Relaxed structures: Pm-3m TiTc(100) on Fm-3m HfN(100)

1 cell of TiTc(100) on 1 of HfN(100), with [001] along [011]; the film is strained by +3.4% and +3.4% in the plane and −2.1% along its normal. The learned potential PET-MAD placed the film on the substrate, for up to three pairs of terminations. DFT then relaxed up to 6 Å on each side of the interface, with the rest of the substrate held and the rest of the film rigid, and the same atoms of each slab alone.

The interface (6 Hf, 6 N, 4 Tc and 4 Ti atoms), relaxed in r2SCAN+rVV10:
20
Lattice="3.192 0 0 0 3.192 0 0 0 38.4" pbc="T T F"
N 0.007 0 7.329
Hf 1.601 1.596 7.53
N 1.6 1.595 9.668
Hf 0.002 3.191 9.69
N 0 0 11.941
Hf 1.596 1.596 11.941
Hf 3.191 0 14.179
N 1.595 1.596 14.194
N 3.19 0.001 16.504
Hf 1.594 1.597 16.455
N 1.594 1.597 18.584
Hf 3.189 0.001 18.905
Tc 1.592 1.599 20.728
Ti 3.187 0.003 22.15
Tc 1.592 1.6 23.7
Ti 3.189 0.005 25.182
Tc 1.595 1.602 26.709
Ti 0.002 0.007 28.159
Tc 1.599 1.6 29.81
Ti 0.004 0.002 31.04

The strained slab of Pm-3m TiTc(100) alone (4 Tc and 4 Ti atoms), relaxed in r2SCAN+rVV10:
8
Lattice="3.192 0 0 0 3.192 0 0 0 24" pbc="T T F"
Tc 1.594 1.601 6.949
Ti 0 0.007 8.218
Tc 1.597 1.603 9.726
Ti 0.003 0.007 11.237
Tc 1.601 1.604 12.742
Ti 0.008 0.009 14.192
Tc 1.605 1.603 15.843
Ti 0.011 0.005 17.073
